Relaxed surfaces of Cs2SiSe3 (C2/m)

Miller indices refer to the conventional cell with roughly a = 14.2 Å, b = 7.3 Å, c = 10.2 Å, beta = 125.0°. A slab's termination, or an adsorbate's site, needn't be the most stable one. Unless it was free, the lattice is the bulk crystal's, which may come from another functional.

A (11-1) slab (8 Cs, 12 Se and 4 Si atoms), relaxed in r2SCAN+rVV10:
24
Lattice="7.8993 0 0 0.5545 9.2804 0 0 0 26.8507" pbc="T T F"
Cs 1.798 5.984 8.371
Se 4.382 3.655 8.773
Se 5.649 7.203 8.952
Cs 6.833 1.18 9.175
Si 5.52 5.098 9.992
Se 2.497 8.843 10.216
Se 7.504 4.368 10.721
Si 4.48 8.041 10.82
Cs 2.536 2.626 11.819
Se 4.245 5.914 11.816
Se 5.134 0.109 12.113
Cs 0.51 7.173 12.851
Cs 6.108 3.244 14
Se 0.929 1.027 14.738
Se 2.373 4.503 15.035
Cs 4.082 7.791 15.032
Si 2.137 2.376 16.031
Se 7.013 6.049 16.13
Se 4.12 1.574 16.634
Si 1.097 5.32 16.859
Cs 7.684 9.237 17.676
Se 0.969 3.214 17.899
Se 2.236 6.762 18.078
Cs 4.82 4.433 18.479

A (110) slab (8 Cs, 12 Se and 4 Si atoms), relaxed in r2SCAN+rVV10:
24
Lattice="7.8993 0 0 -2.8754 8.8411 0 0 0 27.7847" pbc="T T F"
Cs 5.596 4.668 8.281
Se 5.492 1.209 8.714
Se -1.915 8.379 9.392
Si 7.346 1.299 9.906
Cs 1.485 6.904 9.916
Se 0.484 3.272 9.967
Se 4.373 5.597 11.464
Si -2.401 7.526 11.518
Cs 3.306 1.947 11.723
Se 6.96 0.467 12.101
Se -0.588 7.483 12.815
Cs -0.949 3.946 13.342
Cs 2.542 6.844 14.442
Se 2.182 3.307 14.97
Se 5.409 1.482 15.683
Cs 1.163 0.002 16.062
Si 3.995 3.264 16.267
Se 5.12 5.193 16.32
Se 1.11 7.518 17.818
Si 5.023 0.65 17.878
Cs 0.109 3.886 17.869
Se 3.509 2.411 18.393
Se 6.877 0.74 19.071
Cs 3.897 6.122 19.504

A (110) slab (12 Cs, 18 Se and 6 Si atoms), relaxed in r2SCAN+rVV10:
36
Lattice="7.8993 0 0 -2.8754 8.8411 0 0 0 33.9996" pbc="T T F"
Cs 5.634 4.686 8.288
Se 5.482 1.249 8.766
Se -1.933 8.383 9.363
Si 7.361 1.316 9.921
Cs 1.506 6.909 9.86
Se 0.516 3.279 9.977
Se 4.377 5.604 11.455
Si -2.385 7.526 11.492
Cs 3.315 1.976 11.793
Se 7.005 0.474 12.119
Se -0.545 7.467 12.75
Cs -0.942 3.968 13.362
Cs 2.529 6.813 14.422
Se 2.106 3.328 15.063
Se 5.359 1.495 15.593
Cs -1.858 8.829 15.867
Si 3.98 3.29 16.257
Se 5.109 5.198 16.337
Si 4.959 0.608 17.742
Se 0.955 7.542 17.662
Cs 0.022 3.91 18.133
Se 3.58 2.403 18.406
Se 6.832 0.57 18.937
Cs 3.534 5.927 19.577
Cs -0.894 8.771 20.638
Se -1.291 5.272 21.25
Se 1.934 3.424 21.88
Cs 5.624 1.922 22.206
Si 0.549 5.213 22.507
Se 1.686 7.135 22.544
Se 0.524 0.619 24.022
Si 1.578 2.582 24.079
Cs 4.557 5.83 24.139
Se 0.097 4.356 24.636
Se 3.457 2.649 25.233
Cs 0.429 8.053 25.711

A (001) slab (8 Cs, 12 Se and 4 Si atoms), relaxed in r2SCAN+rVV10:
24
Lattice="7.3612 0 0 -3.6806 6.9894 0 0 0 31.4089" pbc="T T F"
Se 0 4.892 8.142
Cs 3.681 4.583 8.366
Se 3.681 1.371 9.573
Si 0 6.174 9.934
Cs 0 1.842 10.085
Se -1.729 5.585 11.448
Se 1.729 5.585 11.448
Cs 3.681 2.542 13.018
Si 0 5.069 12.968
Se 0 2.896 13.442
Cs 3.681 6.521 14.489
Se 0 6.409 14.734
Se 3.681 3.636 16.675
Cs 0 3.523 16.92
Se 0 0.158 17.966
Cs 3.681 0.513 18.391
Si 3.681 4.975 18.441
Se -1.951 4.459 19.961
Se 1.951 4.459 19.961
Cs 0 1.213 21.324
Si 3.681 3.87 21.475
Se 3.681 1.684 21.836
Cs 0 5.461 23.043
Se 3.681 5.152 23.266

A (20-1) slab (8 Cs, 12 Se and 4 Si atoms), relaxed in r2SCAN+rVV10:
24
Lattice="7.3612 0 0 -3.6806 8.5373 0 0 0 28.9999" pbc="T T F"
Se 0 5.296 8.536
Cs 3.681 5.459 8.527
Cs 0 1.832 9.565
Se 3.681 2.022 9.777
Si 0 5.901 10.664
Se -1.733 7.449 11.134
Se 1.733 7.449 11.134
Si 3.681 0.494 11.378
Se 0 4.266 12.177
Cs 3.681 4.565 12.452
Se 3.681 1.228 13.479
Cs 0 0.953 13.99
Cs 0 6.511 15.01
Se 3.681 6.236 15.521
Cs 3.681 2.899 16.548
Se 0 3.197 16.823
Si 3.681 6.969 17.621
Se 1.733 0.015 17.865
Se 5.629 0.015 17.865
Si 0 1.562 18.335
Se 3.681 5.441 19.222
Cs 0 5.631 19.435
Cs 3.681 2.005 20.473
Se 0 2.168 20.464

A (021) slab (16 Cs, 24 Se and 8 Si atoms), relaxed in r2SCAN+rVV10:
48
Lattice="9.2969 0 0 1.972 13.839 0 0 0 30.8181" pbc="T T F"
Cs 3.652 5.976 8.391
Se 9.544 7.287 8.921
Se 5.959 8.394 9.247
Se 6.752 4.722 9.454
Cs 8.265 10.924 9.737
Si 7.402 6.805 9.8
Cs 9.516 3.341 11.146
Si 10.267 7.511 11.128
Se 1.635 9.591 11.545
Cs 3.129 12.687 11.555
Se 2.449 5.962 11.759
Se 7.066 0.516 11.954
Se 8.155 7.063 12.058
Se 3.407 1.498 12.197
Cs 4.803 8.515 12.685
Se 6.367 11.737 12.671
Si 4.936 0.05 12.878
Cs 5.501 4.281 12.94
Si 7.786 0.811 14.186
Se 8.409 2.915 14.553
Cs 9.099 10.209 14.564
Se 1.903 13.102 14.864
Se 5.639 0.474 15.088
Cs 10.015 6.076 15.063
Se 6.655 7.484 15.73
Cs 2.279 1.882 15.755
Se 3.067 8.695 15.954
Se 3.885 5.043 16.265
Cs 5.167 11.588 16.254
Si 4.508 7.147 16.633
Cs 6.793 3.676 17.878
Si 7.358 7.908 17.94
Se 7.899 10.059 18.148
Cs 9.464 13.281 18.133
Se 8.887 6.46 18.622
Se 4.139 0.895 18.76
Se 5.229 7.441 18.865
Se 0.548 1.995 19.059
Cs 1.84 9.11 19.263
Se 3.334 12.206 19.273
Si 2.027 0.446 19.69
Cs 2.778 4.617 19.672
Si 4.892 1.152 21.018
Cs 6.001 10.872 21.081
Se 5.542 3.235 21.364
Se 8.307 13.403 21.572
Se 2.751 0.671 21.897
Cs 8.642 1.982 22.427

A (021) slab (24 Cs, 36 Se and 12 Si atoms), relaxed in r2SCAN+rVV10:
72
Lattice="9.2969 0 0 1.972 13.839 0 0 0 37.5652" pbc="T T F"
Cs 3.635 5.998 8.34
Se 9.518 7.282 8.861
Se 5.94 8.414 9.185
Se 6.712 4.745 9.469
Si 7.38 6.831 9.761
Cs 8.192 10.968 9.772
Cs 9.506 3.36 11.1
Si 10.257 7.544 11.057
Se 1.641 9.627 11.432
Cs 3.124 12.725 11.607
Se 2.431 5.994 11.708
Se 7.061 0.484 11.997
Se 8.146 7.133 12.009
Se 3.421 1.531 12.245
Cs 4.776 8.557 12.624
Se 6.33 11.763 12.766
Si 4.93 0.07 12.941
Cs 5.493 4.345 12.964
Si 7.795 0.816 14.216
Se 8.439 2.925 14.51
Cs 9.124 10.205 14.5
Se 1.908 13.115 14.922
Cs 10.002 6.09 15
Se 5.657 0.501 15.148
Se 6.605 7.478 15.616
Cs 2.289 1.908 15.785
Se 3.024 8.707 15.899
Se 3.831 5.054 16.3
Cs 5.123 11.57 16.37
Si 4.469 7.164 16.565
Cs 6.751 3.566 17.738
Si 7.337 7.904 17.81
Se 7.956 10.028 18.03
Cs 9.525 13.195 18.205
Se 8.811 6.398 18.5
Se 4.166 0.83 18.792
Se 5.214 7.543 18.774
Se 0.569 1.975 19.065
Cs 1.827 9.017 19.36
Se 3.396 12.184 19.535
Si 2.043 0.469 19.755
Cs 2.629 4.806 19.827
Si 4.911 1.209 21
Cs 6.229 10.642 21.195
Se 5.549 3.319 21.265
Se 8.328 13.505 21.666
Cs 7.09 6.465 21.781
Se 2.775 0.895 21.95
Se 3.723 7.872 22.417
Cs 8.675 2.283 22.565
Se 9.444 9.097 22.643
Se 0.941 5.448 23.055
Cs 2.228 12.007 23.065
Si 1.585 7.557 23.349
Cs 3.887 4.028 24.601
Si 4.45 8.303 24.624
Se 5.022 10.449 24.799
Cs 6.576 13.655 24.941
Se 5.958 6.842 25.32
Se 1.233 1.24 25.556
Se 2.319 7.889 25.568
Se 6.949 2.379 25.857
Cs 8.228 9.487 25.958
Se 9.711 12.584 26.133
Si 8.42 0.829 26.508
Cs 9.171 5.013 26.466
Si 2 1.542 27.804
Cs 3.16 11.244 27.793
Se 2.668 3.628 28.096
Se 5.412 13.798 28.38
Se 9.159 1.09 28.704
Cs 5.745 2.375 29.225

A (11-2) slab (12 Cs, 18 Se and 6 Si atoms), relaxed in r2SCAN+rVV10:
36
Lattice="7.8993 0 0 -3.9148 13.3766 0 0 0 30.1421" pbc="T T F"
Se -0.057 6.121 8.284
Cs 5.191 8.512 8.779
Se 0.886 9.461 9.781
Si 0.903 7.106 9.986
Cs 5.607 4.263 10.328
Se 2.912 6.36 10.581
Cs 2.629 12.328 11.32
Se -2.164 10.551 11.645
Si -0.227 9.474 11.842
Se -0.54 7.141 11.896
Se 4.177 1.545 12.275
Cs 1.596 3.994 12.96
Cs 3.973 7.982 13.574
Se 1.042 10.11 13.568
Si 5.452 2.164 13.973
Se 7.422 1.131 14.053
Se 5.721 4.506 14.098
Cs -1.475 12.529 14.481
Cs -0.292 7.381 15.661
Se 4.327 2.028 16.044
Se 2.626 5.403 16.089
Si 4.596 4.37 16.169
Se -2.808 9.801 16.574
Cs 2.16 11.929 16.568
Cs 0.553 2.541 17.182
Se 5.871 4.989 17.867
Se -1.227 12.77 18.246
Si -1.54 10.437 18.3
Se 0.397 9.36 18.497
Cs 3.504 7.582 18.822
Se 7.136 0.174 19.562
Cs 4.441 2.271 19.814
Si -2.669 12.805 20.157
Se -2.653 10.45 20.361
Cs 0.942 11.398 21.363
Se 2.206 0.413 21.858

A (11-2) slab (20 Cs, 30 Se and 10 Si atoms), relaxed in r2SCAN+rVV10:
60
Lattice="7.8993 0 0 -3.9148 13.3766 0 0 0 38.3574" pbc="T T F"
Se -0.078 6.18 8.251
Cs 5.201 8.55 8.772
Se 0.982 9.463 9.818
Si 0.932 7.104 9.957
Cs 5.661 4.27 10.321
Se 2.931 6.283 10.481
Cs 2.719 12.314 11.401
Se -2.088 10.547 11.643
Se -0.47 7.132 11.897
Si -0.156 9.466 11.867
Se 4.286 1.529 12.271
Cs 1.566 3.862 12.811
Cs 3.968 7.936 13.444
Se 1.087 10.101 13.614
Si 5.507 2.142 14.012
Se 5.818 4.478 14.106
Se 7.45 1.076 14.205
Cs -1.424 12.529 14.466
Cs -0.331 7.4 15.638
Se 2.584 5.391 15.827
Se 4.307 2.053 16.041
Si 4.554 4.401 16.098
Se 4.95 9.752 16.437
Cs 2.174 12.013 16.767
Cs 0.477 2.742 17.326
Se 5.727 5.08 17.851
Si -1.795 10.442 18.197
Se -1.553 12.785 18.19
Se 0.164 9.45 18.531
Cs 3.106 7.452 18.655
Cs 4.066 2.349 19.703
Se 7.008 0.352 19.827
Se 4.811 10.393 20.168
Si -2.847 12.736 20.16
Se 1.446 4.721 20.507
Cs -1.204 7.06 21.032
Cs 1.083 11.165 21.59
Se 2.222 0.049 21.921
Si 2.618 5.4 22.259
Se 2.866 7.748 22.317
Se 4.588 4.41 22.531
Cs -0.396 2.401 22.719
Cs 4.681 10.649 23.891
Se -0.278 8.725 24.152
Se 1.354 5.324 24.251
Si 1.665 7.659 24.345
Se 2.17 13.077 24.743
Cs 3.205 1.866 24.914
Cs 5.606 5.939 25.547
Se 2.886 8.272 26.087
Si 7.328 0.335 26.49
Se -0.257 2.669 26.46
Se -2.553 12.631 26.715
Cs 0.539 10.864 26.957
Se 4.241 3.519 27.876
Cs 1.511 5.531 28.036
Si 6.24 2.697 28.4
Se 6.191 0.339 28.54
Cs 1.971 1.251 29.586
Se -0.649 3.621 30.107

A (100) slab (8 Cs, 12 Se and 4 Si atoms), relaxed in r2SCAN+rVV10 with the first 8 atoms held:
24
Lattice="7.3612 0 0 0 10.1688 0 0 0 27.9768" pbc="T T F"
Si 3.681 5.339 12.678
Se 3.681 3.123 12.755
Cs 0 3.248 13.032
Se 1.953 6.266 13.988
Se 5.408 6.266 13.988
Cs 0 9.284 14.945
Se 3.681 9.41 15.222
Si 3.681 7.194 15.299
Se 5.564 10 8.489
Cs 3.475 2.955 9.098
Se 7.18 3.147 9.382
Si 6.873 1.019 9.722
Cs 7.22 6.874 10.205
Se 3.608 6.192 10.629
Se 0.431 0.065 11.476
Cs 3.945 9.554 11.759
Cs 3.416 2.979 16.218
Se 6.93 2.299 16.5
Se 3.753 6.34 17.348
Cs 0.141 5.658 17.771
Si 0.488 1.345 18.254
Se 0.181 9.386 18.595
Cs 3.886 9.577 18.879
Se 1.797 2.532 19.488

A (22-1) slab (16 Cs, 24 Se and 8 Si atoms), relaxed in r2SCAN+rVV10:
48
Lattice="7.8993 0 0 -2.3209 16.9162 0 0 0 29.9337" pbc="T T F"
Cs 1.603 6.963 8.237
Se 6.124 8.546 8.651
Se 2.709 10.182 8.853
Se 4.434 5.182 9.394
Cs 2.728 13.501 9.533
Si 4.644 9.886 9.882
Si 5.646 6.853 10.186
Se 5.628 11.751 10.626
Cs 6.651 2.78 10.733
Se -0.374 6.181 11.215
Se 4.416 8.272 11.62
Cs 0.455 9.659 11.732
Cs -1.329 15.05 11.843
Se 2.801 16.471 11.783
Se 1.921 1.579 12.07
Cs 2.605 5.076 12.623
Se 1.46 13.105 12.835
Si 3.795 1.025 13.11
Si 2.53 14.92 13.541
Se 5.002 2.701 13.926
Cs 4.175 11.05 13.925
Cs 6.107 6.256 14.619
Se 4.414 14.565 14.659
Se 1.076 16.309 14.763
Se 2.666 7.889 15.171
Cs -0.043 1.026 15.315
Se -0.672 9.633 15.274
Se 1.061 4.581 16.007
Cs -0.433 13.148 16.009
Si 1.212 9.278 16.393
Si 2.268 6.257 16.824
Se 2.283 11.093 17.099
Cs 3.458 2.206 17.311
Se 4.142 5.702 17.863
Cs 5.071 9.148 18.091
Se 0.941 7.727 18.151
Cs 3.287 14.539 18.201
Se -0.674 15.926 18.313
Se 6.437 1.1 18.718
Cs -0.588 4.502 19.201
Se 6.014 12.447 19.307
Si 0.418 0.428 19.748
Si -0.902 14.312 20.052
Cs 1.014 10.696 20.401
Se 1.629 2.099 20.539
Se 1.033 14.016 21.08
Se 5.517 15.652 21.282
Cs 4.461 0.318 21.697

A (22-1) slab (24 Cs, 36 Se and 12 Si atoms), relaxed in r2SCAN+rVV10:
72
Lattice="7.8993 0 0 -2.3209 16.9162 0 0 0 36.43" pbc="T T F"
Cs 1.594 6.966 8.232
Se 6.107 8.552 8.654
Se 2.683 10.17 8.907
Se 4.433 5.181 9.377
Cs 2.736 13.489 9.539
Si 4.633 9.876 9.908
Si 5.645 6.848 10.181
Cs 6.667 2.784 10.697
Se 5.618 11.739 10.655
Se -0.371 6.174 11.202
Se 4.426 8.253 11.636
Cs 0.427 9.644 11.803
Cs -1.316 15.033 11.81
Se 2.831 16.464 11.77
Se 1.945 1.557 12.042
Cs 2.603 5.059 12.604
Se 1.465 13.112 12.841
Si 3.823 1.026 13.085
Si 2.554 14.92 13.53
Se 5.026 2.712 13.884
Cs 4.141 11.02 13.965
Cs 6.104 6.346 14.618
Se 4.446 14.556 14.634
Se 1.116 16.322 14.759
Se 2.503 7.88 15.072
Cs -0.024 1.038 15.259
Se -0.767 9.708 15.374
Se 0.981 4.522 15.967
Cs -0.409 13.177 16.013
Si 1.152 9.278 16.402
Si 2.15 6.246 16.727
Se 2.271 11.044 17.148
Cs 3.503 2.26 17.23
Se 4.066 5.733 17.73
Se 0.851 7.66 18.098
Cs 3.156 14.599 18.059
Se -0.538 16.067 18.332
Cs 5.056 9.129 18.371
Se 6.467 1.078 18.7
Cs 7.03 4.551 19.2
Se 5.941 12.683 19.282
Si 0.484 0.565 19.703
Si -0.84 14.449 20.028
Cs 0.721 10.551 20.417
Se 1.653 2.289 20.463
Se 1.08 14.019 21.056
Cs 2.657 5.773 21.171
Se 5.709 15.847 21.358
Se -0.803 7.406 21.671
Cs 4.429 0.465 21.812
Se 3.765 9.171 21.796
Se 5.507 4.099 22.546
Cs 4.071 12.708 22.464
Si 5.657 8.808 22.9
Si 6.71 5.785 23.345
Se -1.153 10.616 23.589
Cs 0.03 1.752 23.826
Se 0.688 5.254 24.388
Cs 1.629 8.694 24.62
Cs -0.115 14.083 24.627
Se 5.381 7.263 24.66
Se 3.786 15.475 24.793
Se 3.005 0.637 25.228
Cs 3.865 4.027 25.733
Se 2.594 11.988 25.775
Si 2.567 16.88 26.249
Si 3.579 13.852 26.522
Cs 5.476 10.238 26.891
Se 6.099 1.63 27.053
Se 5.529 13.557 27.523
Se 2.105 15.175 27.776
Cs -1.282 16.761 28.198

A (13-1) slab (20 Cs, 30 Se and 10 Si atoms), relaxed in r2SCAN+rVV10:
60
Lattice="11.8352 0 0 2.8714 15.3924 0 0 0 29.2645" pbc="T T F"
Se 14.425 14.074 8.32
Cs 12.928 10.124 8.946
Se 4.46 10.875 9.271
Cs 7.952 11.271 9.342
Si 4.095 13.003 9.75
Se 11.156 12.938 9.906
Se 5.973 14.181 10.045
Si 12.964 14.229 10.125
Se 9.766 8.148 10.443
Cs 6.206 0.242 10.489
Cs 1.157 1.691 10.578
Se 9.625 0.947 10.69
Se 11.816 5.146 11.472
Cs 8.422 4.296 11.577
Se 2.679 13.265 11.647
Cs 3.414 5.804 11.808
Si 11.331 7.261 11.946
Se 6.519 7.277 12.113
Se 13.101 8.583 12.232
Si 8.372 8.479 12.317
Cs 4.428 10.124 12.817
Se 8.045 10.608 12.867
Se 5.006 2.667 12.968
Cs 11.446 11.619 13.289
Cs 6.113 13.8 13.686
Se 9.878 7.433 13.805
Se 9.579 14.843 13.987
Cs 10.238 0.056 14.181
Se 1.64 1.588 14.271
Si 6.378 1.568 14.545
Si 3.426 2.826 14.719
Se 8.164 2.806 14.994
Cs 11.401 4.338 15.084
Se 3.097 4.944 15.278
Se 2.798 12.354 15.459
Cs 6.562 5.987 15.579
Cs 13.065 8.168 15.976
Se 4.799 1.728 16.297
Se 4.631 9.179 16.397
Cs 8.248 9.663 16.448
Si 4.303 11.308 16.948
Se 11.41 11.203 17.033
Se 6.157 12.509 17.152
Si 13.18 12.526 17.318
Cs 9.262 13.983 17.457
Se 9.997 6.522 17.617
Cs 1.382 0.099 17.688
Se 12.695 14.64 17.793
Se 12.015 3.447 18.574
Cs 8.648 2.703 18.686
Cs 3.599 4.152 18.776
Se 2.91 11.638 18.821
Si 11.547 5.558 19.14
Se 6.703 5.606 19.219
Se 1.52 6.848 19.359
Si 8.581 6.783 19.515
Cs 4.723 8.516 19.923
Se 8.216 8.912 19.994
Cs 11.583 9.663 20.318
Se 10.086 5.712 20.945

A (201) slab (12 Cs, 18 Se and 6 Si atoms), relaxed in r2SCAN+rVV10 with the first 14 atoms held:
36
Lattice="7.3612 0 0 3.6806 15.2192 0 0 0 28.0026" pbc="T T F"
Se 5.634 9.402 12.064
Se 9.088 9.402 12.064
Se 3.681 4.831 12.838
Cs 7.361 5.338 12.925
Se 3.681 1.148 13.601
Si 7.361 9.76 13.629
Cs 7.361 1.159 13.904
Cs 3.681 11.828 14.098
Si 3.681 3.226 14.373
Se 7.361 11.838 14.402
Cs 3.681 7.648 15.078
Se 7.361 8.155 15.165
Se 1.953 3.584 15.938
Se 5.408 3.584 15.938
Se 9.195 14.925 8.424
Cs 3.537 11.522 8.799
Se 7.287 10.559 8.884
Se 7.4 6.916 9.759
Si 6.824 0.376 10.003
Cs 3.733 6.998 10.074
Cs 3.362 2.267 10.198
Se 7.071 2.482 10.477
Si 7.352 9.011 10.452
Cs 7.626 13.186 11.229
Se 4.147 14.076 11.239
Se 10.576 14.13 16.763
Cs 7.097 15.019 16.773
Se 3.971 10.504 17.525
Si 3.69 3.976 17.55
Cs 7.68 10.719 17.804
Cs 7.309 5.988 17.928
Si 4.218 12.61 18
Se 3.642 6.07 18.243
Se 3.754 2.427 19.119
Cs 7.505 1.464 19.204
Se 5.527 13.281 19.578

A (33-1) slab (20 Cs, 30 Se and 10 Si atoms), relaxed in r2SCAN+rVV10 with the first 24 atoms held:
60
Lattice="7.8993 0 0 2.7029 25.348 0 0 0 28.4691" pbc="T T F"
Se 2.796 20.453 12.222
Si 2.652 15.658 12.416
Cs 3.757 24.079 12.525
Se 5.274 0.28 12.709
Se 2.031 2.18 12.846
Cs 2.52 5.698 12.906
Cs 4.098 11.81 13.395
Se 4.587 15.328 13.455
Se 9.243 17.228 13.593
Cs 5.563 18.778 13.776
Si 3.966 1.85 13.885
Se 6.524 22.403 14.079
Se 5.117 3.676 14.39
Si 7.676 24.23 14.584
Cs 6.078 7.302 14.693
Se 2.399 8.851 14.876
Se 7.054 10.751 15.014
Cs 7.544 14.269 15.074
Cs 9.122 20.381 15.563
Se 9.611 23.899 15.623
Se 3.665 0.452 15.76
Cs 7.884 2.001 15.944
Si 8.989 10.421 16.053
Se 0.946 5.627 16.247
Cs 1.642 7.157 8.329
Se 5.99 8.624 8.433
Se 2.643 10.429 8.502
Cs 2.871 13.806 8.69
Si 4.588 10.164 9.523
Se 4.397 5.374 9.697
Se 5.644 12.059 10.041
Si 5.577 7.18 10.213
Se 2.975 17.036 10.546
Cs 6.629 15.546 10.575
Se 7.607 18.928 10.662
Cs 7.994 22.257 10.859
Cs 6.773 3.316 11.204
Se 7.486 6.718 11.31
Se 4.313 8.751 11.428
Cs 8.337 10.225 11.49
Si 9.542 18.612 11.689
Se 1.491 13.819 11.951
Se 2.252 12.26 16.518
Si 2.099 7.467 16.78
Cs 3.305 15.854 16.979
Se 7.329 17.329 17.041
Se 4.156 19.362 17.159
Cs 4.868 22.764 17.265
Cs 3.648 3.822 17.61
Se 4.035 7.152 17.807
Se 8.667 9.043 17.923
Cs 5.013 10.534 17.894
Si 6.065 18.899 18.256
Se 5.998 14.02 18.429
Se 7.245 20.706 18.772
Si 7.054 15.916 18.946
Cs 8.771 12.274 19.779
Se 8.998 15.65 19.967
Se 5.651 17.455 20.036
Cs 2.1 18.922 20.14

A (130) slab (20 Cs, 30 Se and 10 Si atoms), relaxed in r2SCAN+rVV10:
60
Lattice="10.1688 0 0 -1.539 17.7803 0 0 0 29.3621" pbc="T T F"
Se 0.083 1.184 8.229
Cs 2.765 6.565 9.063
Se -0.221 4.865 9.201
Cs 6.651 3.731 9.448
Si 0.819 2.951 9.57
Se 3.052 3.12 9.593
Cs 1.693 17.48 10.029
Si 9.293 0.269 10.138
Se 7.064 0.304 10.177
Se 6.178 7.6 10.549
Se 8.64 16.046 10.616
Cs 5.421 14.686 10.954
Cs -0.739 12.74 11.352
Se 6.222 11.278 11.499
Se 0.034 1.911 11.579
Se 9.359 9.232 11.925
Si 7.138 9.285 11.897
Cs 2.909 10.199 12.255
Si 5.308 6.705 12.527
Se 3.078 6.755 12.602
Cs 9.619 5.731 12.709
Se 6.193 4.721 13
Se 2.431 13.885 13.033
Cs 2.967 3.263 13.227
Cs 7.187 1.4 13.681
Se 2.409 17.592 13.671
Se 6.228 8.39 13.895
Cs -1.08 16.743 14.173
Si 3.293 15.669 14.327
Se 5.504 15.591 14.446
Se -0.777 13.195 14.916
Si 1.434 13.118 15.035
Cs 5.807 12.043 15.189
Se 0.038 2.616 15.467
Cs 9.248 9.606 15.681
Se 2.318 11.194 15.691
Cs 3.3 7.744 16.135
Se 2.296 14.902 16.329
Se 0.073 6.285 16.362
Cs 6.816 5.275 16.653
Si 0.958 4.301 16.836
Se 3.188 4.251 16.76
Cs 3.357 0.807 17.107
Se 7.076 1.774 17.437
Si 9.297 1.721 17.465
Se 6.232 9.095 17.783
Se -1.495 17.508 17.863
Cs 5.467 16.046 18.011
Cs -0.694 14.101 18.408
Se 6.256 12.741 18.747
Se 0.088 3.407 18.813
Se -0.798 10.702 19.185
Si 7.142 10.738 19.224
Cs 3.034 11.306 19.333
Se 3.214 7.886 19.769
Si 5.447 8.055 19.792
Cs -0.385 7.276 19.915
Se 6.487 6.141 20.161
Cs 3.501 4.441 20.299
Se 6.183 9.822 21.133

A (130) slab (32 Cs, 48 Se and 16 Si atoms), relaxed in r2SCAN+rVV10:
96
Lattice="10.1688 0 0 -1.539 17.7803 0 0 0 36.5639" pbc="T T F"
Se 0.123 1.177 8.247
Cs 2.761 6.551 9.074
Se -0.215 4.853 9.209
Cs 6.651 3.73 9.434
Si 0.835 2.945 9.596
Se 3.066 3.127 9.649
Se 7.076 0.307 10.149
Si 9.305 0.265 10.142
Cs 1.704 17.483 10.151
Se 6.132 7.625 10.55
Se 8.642 16.041 10.629
Cs 5.423 14.691 10.944
Cs -0.732 12.74 11.35
Se 6.234 11.292 11.514
Se 0.038 1.904 11.596
Se 9.35 9.212 11.903
Si 7.131 9.289 11.897
Cs 2.913 10.195 12.12
Si 5.293 6.711 12.531
Se 3.064 6.753 12.63
Cs 9.63 5.717 12.712
Se 6.195 4.731 12.985
Se 2.404 13.939 12.974
Cs 2.982 3.239 13.291
Cs 7.156 1.381 13.646
Se 2.39 17.619 13.814
Se 6.221 8.395 13.9
Cs -1.081 16.74 14.188
Si 3.291 15.666 14.342
Se 5.504 15.6 14.43
Se -0.778 13.194 14.912
Si 1.435 13.107 14.967
Cs 5.8 12.095 15.171
Se -0.029 2.697 15.411
Se 2.322 11.148 15.524
Cs 9.265 9.632 15.627
Cs 3.274 7.763 16.131
Se 2.338 14.807 16.319
Se 0.035 6.326 16.402
Cs 6.752 5.329 16.586
Se 3.129 4.237 16.832
Si 0.913 4.331 16.821
Cs 3.427 0.732 17.445
Se 7.009 1.836 17.369
Si 9.225 1.771 17.373
Se 6.289 9.112 17.776
Se 8.593 17.565 17.791
Cs 5.374 16.089 18.094
Cs -0.647 14.221 18.47
Se -0.023 3.417 18.788
Se 6.303 12.746 18.773
Cs 2.839 11.798 19.119
Se -0.743 10.694 19.195
Si 7.21 10.759 19.191
Si 5.353 8.199 19.743
Se 3.138 8.293 19.732
Cs -0.486 7.201 19.978
Se 6.231 6.204 20.162
Se 2.389 15.504 20.245
Cs 2.992 4.767 20.433
Cs 7.17 2.897 20.937
Se 3.944 1.382 21.04
Se 6.295 9.833 21.153
Cs 0.466 0.435 21.392
Si 3.292 17.203 21.597
Se 5.506 17.117 21.651
Se -0.777 14.71 22.134
Si 1.436 14.644 22.222
Cs 5.808 13.57 22.376
Se 0.045 4.135 22.664
Se 2.338 12.691 22.75
Cs -0.89 11.149 22.918
Cs 3.284 9.291 23.273
Se 0.072 7.799 23.579
Se 2.324 16.371 23.589
Se 3.202 5.777 23.934
Cs 6.805 6.813 23.852
Si 0.973 5.819 24.033
Cs 3.354 2.335 24.444
Si 9.304 3.241 24.667
Se 7.085 3.318 24.661
Se 0.032 1.238 25.049
Se 6.228 10.626 24.968
Cs 5.459 17.57 25.214
Cs -0.696 15.62 25.62
Se 6.254 14.269 25.935
Se 0.134 4.904 26.014
Se -0.809 12.223 26.415
Si 7.13 12.265 26.422
Cs 3.023 12.827 26.413
Se 3.2 9.403 26.915
Si 5.432 9.585 26.968
Cs -0.385 8.799 27.13
Se 6.481 7.677 27.354
Cs 3.505 5.979 27.49
Se 6.143 11.353 28.317
